Relaxed structures from a DFT study of the 180° domain wall on (21-30) in wurtzite Ga0.750Sc0.250N

They can include metastable forms and reference structures, such as a clean host or a free molecule. Learned potentials proposed many of the starting structures, and made any amorphous part.

The alloy with the wall at one place (81 Ga, 108 N and 27 Sc atoms), relaxed in r2SCAN+rVV10:
216
Lattice="10.4321 0 -0.013 0 8.6296 -0.0017 -0.036 3.0731 28.9394" pbc="T T T"
N 7.984 0.294 0.279
Ga 10.006 0.255 0.321
N 2.703 0.224 0.406
Sc 4.798 0.275 0.455
Ga 7.438 2.093 0.713
N 0.14 2.045 0.755
Ga 2.133 1.996 0.784
N 5.467 2.184 0.796
N 8.028 5.646 1.375
Ga 10.023 5.748 1.383
Ga 4.761 5.795 1.577
N 2.792 5.9 1.581
N 0.149 7.592 1.679
Sc 7.453 7.582 1.782
Ga 2.128 7.66 1.814
N 5.391 7.573 1.936
N 2.859 2.57 2.488
Ga 4.795 2.693 2.52
N 8.003 2.689 2.482
Ga 9.964 2.729 2.455
N 0.193 4.528 2.73
Ga 7.344 4.519 2.794
Sc 2.246 4.508 2.927
N 5.349 4.528 2.942
N 2.749 8.267 3.621
Ga 4.742 8.25 3.639
Sc 10.066 8.323 3.571
N 7.995 8.299 3.656
N 5.39 1.473 3.943
Ga 7.361 1.483 3.9
N 0.251 1.626 3.913
Ga 2.191 1.486 3.958
N 7.948 5.242 4.501
Sc 10.025 5.188 4.583
Ga 4.748 5.189 4.714
N 2.789 5.227 4.805
N 5.37 7.021 5.042
Ga 7.345 7.026 4.972
N 0.266 7.081 5.08
Ga 2.198 7.061 5.084
N 8.076 2.118 5.586
N 2.776 2.093 5.735
Ga 4.739 2.088 5.7
Ga 10.022 2.104 5.66
Sc 7.359 3.988 6.047
N 0.228 3.873 6.052
Ga 2.189 3.934 6.128
N 5.284 3.936 6.114
N 8.047 7.473 6.739
Ga 10.005 7.646 6.77
N 2.81 7.7 6.825
Ga 4.763 7.66 6.789
N 5.41 0.846 7.04
Sc 7.487 0.816 7.072
N 0.119 0.886 7.145
Ga 2.117 0.881 7.156
N 2.761 4.575 7.889
Ga 4.738 4.605 7.883
N 7.974 4.596 7.941
Sc 10.051 4.577 7.864
N 0.282 6.503 8.147
Ga 2.207 6.447 8.203
N 5.358 6.446 8.223
Ga 7.34 6.414 8.214
N 2.729 1.5 8.916
Sc 4.811 1.502 8.914
Ga 9.985 1.515 8.942
N 7.997 1.531 8.96
Ga 2.157 3.341 9.295
Ga 7.379 3.351 9.299
N 5.42 3.455 9.311
N 0.217 3.289 9.354
N 7.978 7.117 9.916
N 2.754 7.045 9.996
Ga 4.738 7.026 10.023
Sc 10.054 7.068 9.978
Ga 2.158 8.893 10.332
Ga 7.372 8.916 10.336
N 5.413 8.822 10.41
N 0.217 8.984 10.358
N 8.034 3.861 11.041
N 2.817 4.024 10.984
Ga 9.995 3.886 11.057
Ga 4.751 3.999 11.05
Ga 2.162 5.798 11.425
Sc 7.383 5.777 11.397
N 0.193 5.71 11.475
N 5.301 5.814 11.455
N 8.023 9.564 12.05
N 2.82 9.36 12.105
Ga 4.763 9.436 12.138
Ga 9.977 9.524 12.08
N 0.222 2.655 12.398
Ga 7.32 2.708 12.429
Sc 2.272 2.697 12.482
N 5.319 2.7 12.462
N 2.761 6.392 13.23
Ga 4.715 6.421 13.228
Ga 10.015 6.405 13.193
N 8.078 6.314 13.259
Ga 2.141 8.22 13.512
N 5.345 8.233 13.518
Sc 7.464 8.232 13.543
N 0.12 8.265 13.504
N 7.871 3.355 14.168
Sc 9.97 3.367 14.163
Ga 4.807 3.376 14.252
N 2.807 3.39 14.37
N 0.206 5.25 14.579
N 5.395 5.183 14.588
Ga 7.377 5.154 14.613
Ga 2.171 5.189 14.654
Ga 5.416 8.832 15.359
Ga 0.195 8.918 15.394
N 2.202 8.909 15.377
N 7.379 8.751 15.5
N 9.936 2.033 15.707
N 4.949 2.067 15.745
Ga 2.9 2.064 15.79
Sc 7.825 2.069 15.796
Sc 0.144 5.838 16.529
N 2.248 5.813 16.511
Ga 5.433 5.795 16.453
N 7.471 5.765 16.523
N 4.753 7.588 16.648
Ga 2.818 7.64 16.74
N 10.013 7.776 16.833
Ga 8.06 7.627 16.862
Sc 0.181 2.669 17.542
N 2.283 2.723 17.499
Ga 5.444 2.762 17.545
N 7.395 2.751 17.699
N 4.815 4.575 17.834
Ga 2.859 4.568 17.863
Ga 8.021 4.551 17.977
N 9.961 4.56 18.028
N 2.266 8.29 18.539
Sc 5.34 8.277 18.522
Ga 0.272 8.272 18.613
N 7.406 8.29 18.583
Ga 2.86 10.149 18.926
N 4.804 10.241 18.945
N 9.967 10.006 18.995
Ga 8.02 10.09 19.011
Ga 5.412 5.127 19.629
N 2.212 5.157 19.642
N 7.347 5.099 19.709
Ga 0.249 5.187 19.728
N 4.757 6.912 19.951
Ga 2.797 7.01 19.961
N 10.163 7.039 20.02
Sc 8.075 7.012 20.054
N 2.229 10.756 20.644
Ga 5.452 10.78 20.697
Sc 0.159 10.737 20.804
N 7.442 10.7 20.806
Ga 2.85 3.924 21.043
Ga 8.011 3.942 21.119
N 4.813 3.963 21.073
N 9.952 4.065 21.128
N 2.225 7.702 21.714
Ga 0.25 7.63 21.826
Sc 5.366 7.6 21.799
N 7.445 7.645 21.921
Ga 2.814 9.543 22.044
N 4.752 9.549 22.001
Ga 8.062 9.461 22.23
N 10.005 9.394 22.254
N 2.132 4.438 22.781
Ga 5.442 4.558 22.842
Ga 0.192 4.545 22.883
N 7.417 4.551 22.892
Sc 2.742 6.346 23.237
N 10.062 6.39 23.244
N 4.813 6.325 23.329
Ga 8.068 6.389 23.271
N 2.174 10.142 23.797
Ga 0.213 10.091 23.95
Sc 5.413 10.113 23.868
N 7.507 10.112 23.979
Ga 2.786 3.312 24.215
N 4.724 3.382 24.189
Ga 8.087 3.321 24.282
N 10.046 3.31 24.279
Ga 0.186 6.981 25.049
Ga 5.46 6.998 25.034
N 7.449 7.006 25.031
N 2.11 6.914 25.109
N 4.791 8.786 25.307
Sc 2.725 8.861 25.336
N 10.084 8.849 25.36
Ga 8.104 8.851 25.35
N 2.215 3.922 26.03
N 7.463 3.936 26.024
Sc 5.376 4 26.046
Ga 0.24 3.927 26.053
N 10.001 5.735 26.414
Ga 8.056 5.754 26.423
Ga 2.813 5.749 26.477
N 4.762 5.918 26.512
Ga 0.208 9.508 27.143
N 7.527 9.47 27.117
Sc 5.433 9.433 27.169
N 2.151 9.583 27.171
Ga 8.062 11.327 27.381
N 10.043 11.328 27.411
N 4.75 11.321 27.46
Ga 2.758 11.357 27.475
N 7.421 6.406 28.131
N 2.154 6.258 28.207
Ga 0.191 6.354 28.16
Ga 5.419 6.479 28.245
Ga 8.084 8.173 28.461
N 10.098 8.197 28.468
Sc 2.686 8.217 28.612
N 4.789 8.216 28.693

The alloy with the wall at one place (81 Ga, 108 N and 27 Sc atoms), relaxed in r2SCAN+rVV10:
216
Lattice="10.4321 0 0.0068 0 8.6296 -0.0036 0.0187 3.0667 28.9328" pbc="T T T"
Ga 4.782 0.291 0.348
Ga 10.039 0.216 0.398
N 2.792 0.266 0.371
N 8.068 0.174 0.471
N 5.357 2.105 0.715
N 0.142 2.003 0.753
Ga 2.151 2.065 0.757
Sc 7.464 2.083 0.79
Ga 4.807 5.812 1.436
N 2.777 5.832 1.472
N 7.948 5.775 1.536
Sc 10.059 5.852 1.544
N 5.437 7.628 1.639
Ga 7.38 7.616 1.786
Ga 2.183 7.678 1.78
N 0.248 7.766 1.845
N 2.772 2.718 2.505
Ga 4.752 2.76 2.455
Sc 10.07 2.692 2.621
N 8.005 2.777 2.639
N 5.377 4.577 2.831
Ga 2.219 4.588 2.893
Ga 7.352 4.558 2.922
N 0.3 4.592 3.024
Sc 4.843 8.275 3.524
N 8.011 8.366 3.514
N 2.762 8.245 3.561
Ga 9.995 8.293 3.598
Ga 2.205 1.45 3.93
N 5.406 1.619 3.895
N 0.275 1.377 4.04
Ga 7.365 1.546 3.978
Ga 4.779 5.16 4.611
N 8.075 5.048 4.673
N 2.818 5.205 4.657
Ga 10.028 5.166 4.735
N 5.492 6.92 4.922
N 0.097 7.044 5.048
Ga 2.113 7.043 4.967
Sc 7.549 7.009 5.022
Ga 4.776 2.162 5.65
N 2.788 2.115 5.675
N 7.978 2.087 5.757
Sc 10.053 2.106 5.833
N 5.412 3.972 6.028
Ga 7.376 3.919 6.089
Ga 2.206 3.957 6.054
N 0.264 4.064 6.167
Sc 4.847 7.611 6.737
N 2.761 7.69 6.687
Ga 9.983 7.629 6.895
N 8.007 7.672 6.95
N 5.462 0.919 6.959
Ga 2.168 0.871 7.094
Ga 7.396 0.885 7.161
N 0.211 0.777 7.289
N 2.858 4.442 7.816
Ga 4.812 4.538 7.802
N 8.025 4.566 7.842
Ga 9.979 4.581 7.905
Sc 2.204 6.362 8.203
N 5.41 6.329 8.289
N 0.126 6.396 8.285
Ga 7.383 6.38 8.284
N 2.771 1.508 8.82
Sc 4.85 1.508 8.822
N 7.986 1.498 8.944
Ga 9.957 1.462 8.988
Ga 2.125 3.293 9.223
N 5.505 3.408 9.18
N 0.153 3.314 9.281
Ga 7.427 3.359 9.261
Ga 4.813 6.978 10.031
N 8.006 6.994 10.032
Ga 9.948 7.013 10.037
N 2.857 6.932 10.085
N 5.469 8.771 10.23
Ga 7.413 8.836 10.323
Sc 2.14 8.868 10.321
N 0.049 8.864 10.399
N 2.688 3.91 11.002
Sc 4.776 4.027 10.996
N 8.03 3.964 11.038
Ga 10 3.936 11.071
Ga 2.129 5.721 11.434
N 0.175 5.774 11.417
Ga 7.406 5.798 11.453
N 5.476 5.904 11.511
Sc 4.902 9.446 12.101
N 7.931 9.483 12.141
N 2.845 9.571 12.101
Ga 9.923 9.495 12.169
N 0.169 2.686 12.44
Ga 2.178 2.697 12.417
N 5.436 2.732 12.379
Ga 7.403 2.736 12.408
N 2.786 6.254 13.167
Ga 4.776 6.41 13.233
N 8.047 6.421 13.166
Ga 10.026 6.435 13.167
N 0.169 8.246 13.484
Sc 2.28 8.225 13.538
Ga 7.363 8.174 13.521
N 5.334 8.182 13.672
N 7.482 3.397 14.231
Ga 0.291 3.324 14.286
N 2.338 3.264 14.318
Sc 5.387 3.34 14.328
Ga 2.859 5.079 14.711
Ga 8.111 5.146 14.652
N 10.111 5.124 14.65
N 4.835 5.247 14.775
N 7.484 8.752 15.348
Ga 0.265 8.881 15.329
Ga 5.514 8.795 15.505
N 2.253 8.933 15.468
N 10.118 2.064 15.623
Sc 8.053 2.059 15.677
Ga 2.938 2.062 15.781
N 4.916 1.981 15.856
N 2.214 5.644 16.443
Ga 0.275 5.769 16.383
N 7.505 5.754 16.406
Ga 5.551 5.779 16.471
N 10.098 7.602 16.649
Ga 8.135 7.582 16.712
Sc 2.89 7.582 16.857
N 4.96 7.579 16.89
Sc 0.296 2.752 17.49
N 2.376 2.683 17.564
Ga 5.519 2.69 17.584
N 7.492 2.744 17.575
N 4.889 4.541 17.848
Ga 8.116 4.573 17.844
Ga 2.935 4.518 17.879
N 10.069 4.674 17.877
N 7.539 8.318 18.435
Sc 0.222 8.244 18.569
Ga 5.565 8.265 18.59
N 2.308 8.267 18.722
Ga 8.107 10.117 18.929
Ga 2.948 10.09 18.985
N 4.907 10.066 18.965
N 10.057 10.174 19.017
Ga 5.494 5.135 19.602
N 7.423 5.116 19.551
Ga 0.346 5.176 19.632
N 2.329 5.19 19.64
N 10.043 6.917 20.001
Ga 2.999 7.022 20.043
N 5.001 7.019 20.041
Sc 7.981 7.029 20.006
N 7.444 10.583 20.685
N 2.306 10.718 20.74
Ga 5.511 10.682 20.706
Ga 0.341 10.753 20.724
N 4.871 3.888 20.964
Sc 8.146 3.881 21.03
Ga 2.906 3.932 21.051
N 10.245 3.967 21.083
Sc 0.296 7.633 21.777
N 2.389 7.643 21.778
Ga 5.529 7.685 21.856
N 7.489 7.671 21.938
Ga 2.965 9.486 22.139
Ga 8.1 9.505 22.146
N 10.051 9.563 22.081
N 4.913 9.516 22.158
Ga 0.353 4.577 22.867
N 2.358 4.566 22.864
Sc 5.439 4.565 22.856
N 7.508 4.591 22.851
Ga 2.928 6.45 23.208
Ga 8.139 6.375 23.241
N 10.098 6.359 23.274
N 4.864 6.517 23.255
Sc 0.292 10.12 23.933
N 2.378 10.083 23.902
Ga 5.524 10.108 23.938
N 7.497 10.211 23.869
Ga 8.128 3.399 24.245
Ga 2.933 3.277 24.277
N 10.086 3.415 24.273
N 4.87 3.257 24.362
N 2.271 7.083 24.924
N 7.466 6.912 24.962
Ga 0.312 7.001 24.977
Ga 5.529 7.008 25.009
Ga 2.96 8.87 25.323
Sc 8.044 8.83 25.356
N 10.119 8.797 25.417
N 4.945 8.857 25.369
N 2.258 3.815 26.024
Ga 0.308 3.911 26.029
N 7.471 3.986 25.98
Ga 5.531 3.926 26.062
N 10.113 5.72 26.304
Ga 8.138 5.765 26.345
Sc 2.882 5.763 26.421
N 4.958 5.771 26.426
N 2.317 9.44 27.123
Ga 0.349 9.489 27.119
N 7.401 9.403 27.227
Ga 5.48 9.467 27.176
Ga 2.891 11.276 27.432
N 4.909 11.319 27.443
N 10.194 11.314 27.441
Sc 8.084 11.303 27.459
N 7.607 6.444 28.109
Sc 0.166 6.425 28.164
Ga 5.56 6.431 28.15
N 2.267 6.436 28.262
Ga 2.892 8.218 28.548
N 4.877 8.202 28.524
N 10.083 8.37 28.513
Ga 8.104 8.261 28.575

The alloy with the wall at one place (81 Ga, 108 N and 27 Sc atoms), relaxed in r2SCAN+rVV10:
216
Lattice="10.4322 0 0 0 8.6296 0 0.0375 3.0546 28.9341" pbc="T T T"
Ga 4.784 0.292 0.348
Ga 10.04 0.216 0.392
N 2.793 0.268 0.371
N 8.07 0.175 0.471
N 5.359 2.106 0.715
N 0.144 2.003 0.753
Ga 2.153 2.066 0.758
Sc 7.466 2.084 0.791
Ga 4.809 5.812 1.437
N 2.78 5.834 1.473
N 7.951 5.777 1.538
Sc 10.062 5.853 1.539
N 5.44 7.628 1.639
Ga 7.383 7.617 1.787
Ga 2.186 7.679 1.78
N 0.251 7.766 1.844
N 2.776 2.719 2.505
Ga 4.755 2.761 2.456
Sc 10.073 2.693 2.614
N 8.008 2.779 2.639
N 5.381 4.578 2.832
Ga 2.223 4.589 2.894
Ga 7.356 4.559 2.924
N 0.304 4.593 3.025
Sc 4.848 8.276 3.524
N 8.015 8.367 3.514
N 2.766 8.247 3.561
Ga 10 8.294 3.591
Ga 2.21 1.452 3.931
N 5.411 1.62 3.895
N 0.281 1.378 4.039
Ga 7.369 1.548 3.978
Ga 4.785 5.161 4.613
N 8.08 5.049 4.675
N 2.823 5.205 4.658
Ga 10.033 5.167 4.729
N 5.498 6.921 4.921
N 0.102 7.045 5.045
Ga 2.119 7.044 4.966
Sc 7.554 7.01 5.022
N 2.795 2.116 5.676
Ga 4.783 2.163 5.65
N 7.984 2.088 5.757
Sc 10.059 2.108 5.824
N 5.418 3.973 6.029
Ga 7.382 3.92 6.091
Ga 2.213 3.958 6.057
N 0.271 4.065 6.168
Sc 4.854 7.612 6.737
N 2.769 7.691 6.685
Ga 9.989 7.629 6.885
N 5.471 0.921 6.959
N 8.013 7.672 6.95
Ga 2.175 0.87 7.096
Ga 7.404 0.886 7.161
N 0.219 0.777 7.282
N 2.866 4.444 7.82
Ga 4.821 4.539 7.805
N 8.035 4.566 7.847
Ga 9.989 4.583 7.9
Sc 2.208 6.367 8.199
N 5.418 6.329 8.284
N 0.131 6.399 8.281
Ga 7.388 6.38 8.281
N 2.778 1.504 8.822
Sc 4.855 1.51 8.822
N 8.004 1.496 8.942
Ga 9.977 1.462 8.972
Ga 2.138 3.29 9.225
N 5.517 3.406 9.18
N 0.166 3.311 9.28
Ga 7.437 3.353 9.261
Ga 4.816 6.976 10.031
N 8.017 7.002 10.033
Ga 9.956 7.014 10.033
N 2.864 6.928 10.084
N 5.478 8.768 10.219
Ga 7.421 8.839 10.319
Sc 2.182 8.869 10.347
N 0.086 8.862 10.388
N 2.709 3.902 11.009
Sc 4.793 4.025 11.005
N 8.04 3.956 11.044
Ga 10.007 3.938 11.062
Ga 2.139 5.699 11.39
N 0.15 5.765 11.38
Ga 7.422 5.786 11.418
N 5.455 5.901 11.487
Sc 5.01 9.432 12.116
N 7.934 9.502 12.12
Ga 9.964 9.535 12.105
N 2.896 9.574 12.11
N 0.203 2.694 12.443
Ga 2.216 2.687 12.436
N 5.448 2.738 12.396
Ga 7.412 2.743 12.431
N 2.199 6.241 13.255
Ga 0.232 6.357 13.253
N 7.521 6.389 13.274
Ga 5.517 6.444 13.353
Sc 2.762 8.199 13.63
Ga 8.108 8.177 13.599
N 10.129 8.214 13.555
N 4.847 8.18 13.756
Ga 0.303 3.314 14.3
N 2.36 3.281 14.33
Sc 5.37 3.339 14.339
N 7.474 3.397 14.253
N 10.081 5.121 14.643
Ga 8.127 5.158 14.639
Ga 2.876 5.13 14.669
N 4.825 5.279 14.731
N 7.458 8.735 15.313
Ga 0.265 8.877 15.31
Ga 5.512 8.78 15.45
N 2.2 8.944 15.461
N 10.099 2.064 15.616
Sc 8.031 2.058 15.692
Ga 2.93 2.069 15.788
N 4.914 1.97 15.861
N 2.217 5.655 16.435
N 7.494 5.747 16.409
Ga 0.271 5.771 16.398
Ga 5.536 5.778 16.473
N 10.082 7.603 16.645
Ga 8.115 7.578 16.719
Sc 2.886 7.594 16.86
N 4.959 7.584 16.885
Sc 0.285 2.747 17.491
N 2.365 2.685 17.567
Ga 5.509 2.684 17.587
N 7.482 2.744 17.586
N 4.878 4.537 17.842
Ga 8.106 4.575 17.845
Ga 2.924 4.523 17.872
N 10.063 4.67 17.872
N 7.529 8.323 18.435
Sc 0.211 8.243 18.569
Ga 5.555 8.266 18.584
N 2.299 8.268 18.722
Ga 8.1 10.118 18.935
Ga 2.939 10.092 18.989
N 4.897 10.065 18.969
N 10.049 10.173 19.014
Ga 5.485 5.135 19.599
N 7.415 5.117 19.554
Ga 0.34 5.176 19.634
N 2.322 5.19 19.639
N 10.033 6.916 19.995
Ga 2.992 7.022 20.043
N 4.994 7.019 20.04
Sc 7.971 7.03 20.006
N 7.437 10.583 20.69
N 2.299 10.719 20.743
Ga 5.504 10.681 20.708
Ga 0.334 10.753 20.727
Ga 2.899 3.933 21.05
N 4.864 3.889 20.963
Sc 8.139 3.882 21.031
N 10.239 3.967 21.079
Sc 0.289 7.633 21.776
N 2.383 7.643 21.778
Ga 5.523 7.685 21.855
N 7.483 7.671 21.939
Ga 2.959 9.486 22.141
Ga 8.095 9.504 22.149
N 10.045 9.562 22.077
N 4.908 9.516 22.16
Ga 0.348 4.578 22.868
N 2.353 4.566 22.865
Sc 5.434 4.566 22.855
N 7.503 4.592 22.852
Ga 8.134 6.375 23.242
Ga 2.923 6.45 23.208
N 10.094 6.359 23.268
N 4.859 6.517 23.256
Sc 0.288 10.12 23.935
N 2.374 10.084 23.904
Ga 5.52 10.108 23.939
N 7.493 10.211 23.872
Ga 8.124 3.399 24.246
Ga 2.93 3.278 24.278
N 10.082 3.416 24.267
N 4.867 3.258 24.362
N 2.269 7.084 24.925
N 7.463 6.913 24.963
Ga 0.309 7.002 24.978
Ga 5.526 7.008 25.009
Ga 2.957 8.87 25.324
Sc 8.041 8.83 25.358
N 10.117 8.797 25.412
N 4.942 8.857 25.37
N 2.257 3.815 26.025
Ga 0.306 3.912 26.03
N 7.469 3.987 25.982
Ga 5.529 3.927 26.062
N 10.111 5.721 26.298
Ga 8.136 5.766 26.346
Sc 2.881 5.764 26.421
N 4.957 5.771 26.427
N 2.316 9.441 27.124
Ga 0.348 9.49 27.12
N 7.4 9.404 27.229
Ga 5.479 9.467 27.177
Ga 2.891 11.276 27.433
N 4.908 11.32 27.443
N 10.194 11.314 27.434
Sc 8.083 11.303 27.46
N 7.607 6.446 28.11
Sc 0.166 6.426 28.164
Ga 5.56 6.431 28.151
N 2.268 6.437 28.263
Ga 2.893 8.219 28.55
N 4.878 8.202 28.525
N 10.084 8.371 28.507
Ga 8.105 8.262 28.576

The alloy with the wall at one place (81 Ga, 108 N and 27 Sc atoms), relaxed in r2SCAN+rVV10:
216
Lattice="10.4322 0 0 0 8.6296 0 0.0375 3.0546 28.9341" pbc="T T T"
Ga 10.045 0.214 0.394
N 2.797 0.265 0.375
Ga 4.787 0.29 0.351
N 8.074 0.172 0.472
N 5.362 2.104 0.717
N 0.147 2.002 0.755
Ga 2.156 2.064 0.761
Sc 7.469 2.082 0.791
Ga 4.811 5.811 1.44
N 2.783 5.831 1.477
N 7.953 5.774 1.537
Sc 10.064 5.851 1.54
N 5.442 7.626 1.642
Ga 7.386 7.615 1.788
Ga 2.189 7.677 1.785
N 0.254 7.764 1.848
N 2.777 2.717 2.509
Ga 4.757 2.759 2.458
Sc 10.075 2.692 2.615
N 8.01 2.776 2.639
N 5.382 4.576 2.835
Ga 2.224 4.587 2.899
Ga 7.357 4.556 2.923
N 0.305 4.591 3.026
Sc 4.848 8.274 3.527
N 8.016 8.365 3.515
N 2.767 8.244 3.567
Ga 10.001 8.292 3.594
Ga 2.21 1.45 3.935
N 5.41 1.619 3.898
N 0.281 1.376 4.041
Ga 7.37 1.545 3.978
Ga 4.784 5.159 4.617
N 8.08 5.047 4.672
N 2.822 5.203 4.664
Ga 10.033 5.165 4.73
N 5.497 6.919 4.925
N 0.102 7.043 5.05
Ga 2.118 7.042 4.973
Sc 7.553 7.008 5.023
N 2.793 2.115 5.681
Ga 4.78 2.162 5.653
N 7.982 2.087 5.755
Sc 10.057 2.105 5.827
N 5.415 3.972 6.036
Ga 7.379 3.919 6.087
Ga 2.211 3.957 6.065
N 0.269 4.062 6.169
Sc 4.85 7.609 6.74
N 2.764 7.688 6.695
Ga 9.989 7.627 6.89
N 8.013 7.671 6.949
N 5.467 0.917 6.959
Ga 2.172 0.871 7.1
Ga 7.401 0.883 7.157
N 0.215 0.776 7.288
N 2.861 4.443 7.831
Ga 4.814 4.539 7.813
N 8.028 4.566 7.836
Ga 9.984 4.581 7.897
Sc 2.21 6.365 8.217
N 5.413 6.331 8.294
N 0.132 6.393 8.287
Ga 7.386 6.38 8.281
N 2.778 1.508 8.826
Sc 4.854 1.508 8.821
N 7.988 1.499 8.938
Ga 9.96 1.46 8.978
Ga 2.135 3.293 9.246
N 5.503 3.408 9.197
N 0.162 3.31 9.277
Ga 7.428 3.361 9.253
Ga 4.816 6.977 10.042
N 8.011 6.999 10.027
Ga 9.957 7.009 10.037
N 2.859 6.935 10.106
N 5.466 8.776 10.239
Ga 7.412 8.838 10.315
Sc 2.149 8.878 10.334
N 0.058 8.863 10.391
N 2.679 3.893 11.041
Ga 10.008 3.941 11.046
Sc 4.777 4.016 11.02
N 8.039 3.969 11.013
Ga 2.137 5.716 11.447
N 0.176 5.777 11.429
Ga 7.408 5.796 11.433
N 5.474 5.898 11.512
Sc 4.901 9.467 12.105
N 7.939 9.482 12.125
N 2.837 9.587 12.119
Ga 9.93 9.471 12.15
Ga 7.419 2.744 12.402
N 5.498 2.751 12.434
N 0.145 2.685 12.461
Ga 2.13 2.705 12.507
N 2.823 6.218 13.21
N 8.048 6.417 13.171
Ga 10 6.402 13.2
Ga 4.769 6.376 13.263
N 0.173 8.226 13.475
Sc 2.293 8.218 13.539
Ga 7.356 8.187 13.494
N 5.305 8.187 13.656
N 7.948 3.427 14.129
Ga 9.945 3.351 14.173
N 2.799 3.262 14.27
Sc 4.915 3.341 14.298
Ga 2.168 5.037 14.596
N 0.17 5.129 14.56
Ga 7.422 5.224 14.562
N 5.455 5.271 14.668
N 7.478 8.725 15.33
Ga 0.246 8.901 15.305
Ga 5.515 8.774 15.493
N 2.242 8.943 15.462
N 10.039 2.047 15.622
Sc 7.941 2.053 15.697
Ga 2.949 2.045 15.809
N 4.99 1.972 15.877
Ga 0.251 5.781 16.423
N 2.235 5.644 16.451
Ga 5.563 5.794 16.527
N 7.546 5.762 16.453
N 10.108 7.614 16.637
Ga 8.151 7.582 16.708
Sc 2.876 7.574 16.846
N 4.945 7.578 16.889
Sc 0.286 2.743 17.453
N 2.376 2.678 17.561
Ga 5.531 2.692 17.608
N 7.494 2.755 17.604
Ga 2.935 4.518 17.867
N 4.888 4.536 17.851
Ga 8.132 4.574 17.856
N 10.08 4.66 17.878
N 7.539 8.328 18.428
Sc 0.228 8.251 18.569
Ga 5.566 8.27 18.589
N 2.311 8.265 18.719
Ga 8.118 10.118 18.937
Ga 2.947 10.087 18.989
N 4.905 10.066 18.975
N 10.066 10.182 19.005
Ga 5.499 5.136 19.611
N 7.427 5.12 19.563
Ga 0.358 5.174 19.637
N 2.337 5.186 19.64
N 10.047 6.917 19.988
Ga 3.002 7.02 20.04
N 5.006 7.021 20.039
Sc 7.985 7.034 20.002
N 7.449 10.582 20.692
N 2.31 10.718 20.742
Ga 5.517 10.68 20.714
Ga 0.346 10.755 20.722
N 4.876 3.887 20.968
Sc 8.151 3.882 21.036
Ga 2.911 3.931 21.051
N 10.251 3.968 21.079
Sc 0.3 7.631 21.773
N 2.393 7.641 21.777
Ga 5.534 7.684 21.856
N 7.495 7.67 21.937
Ga 2.968 9.484 22.14
Ga 8.106 9.503 22.15
N 10.057 9.561 22.072
N 4.918 9.514 22.163
Ga 0.359 4.577 22.87
N 2.363 4.564 22.866
Sc 5.444 4.564 22.86
N 7.513 4.59 22.856
Ga 2.933 6.449 23.208
Ga 8.144 6.374 23.242
N 10.103 6.358 23.267
N 4.869 6.516 23.255
Sc 0.297 10.118 23.933
N 2.382 10.082 23.904
Ga 5.53 10.106 23.942
N 7.503 10.209 23.874
Ga 8.133 3.397 24.248
Ga 2.938 3.276 24.28
N 10.091 3.414 24.268
N 4.875 3.255 24.365
N 2.277 7.082 24.925
N 7.471 6.912 24.963
Ga 0.318 7 24.978
Ga 5.534 7.007 25.01
Ga 2.965 8.869 25.325
Sc 8.05 8.828 25.359
N 10.126 8.796 25.411
N 4.95 8.855 25.372
N 2.264 3.813 26.027
Ga 0.313 3.91 26.031
N 7.476 3.985 25.984
Ga 5.536 3.925 26.065
N 10.118 5.719 26.298
Ga 8.143 5.764 26.347
Sc 2.887 5.762 26.423
N 4.963 5.77 26.428
N 2.322 9.439 27.126
Ga 0.354 9.488 27.12
N 7.405 9.402 27.229
Ga 5.485 9.465 27.179
Ga 2.896 11.274 27.435
N 4.914 11.318 27.446
N 10.2 11.312 27.436
Sc 8.09 11.301 27.461
N 7.612 6.444 28.111
Sc 0.171 6.424 28.165
Ga 5.565 6.43 28.152
N 2.273 6.435 28.265
N 4.882 8.201 28.528
N 10.089 8.369 28.508
Ga 2.897 8.216 28.552
Ga 8.11 8.26 28.577
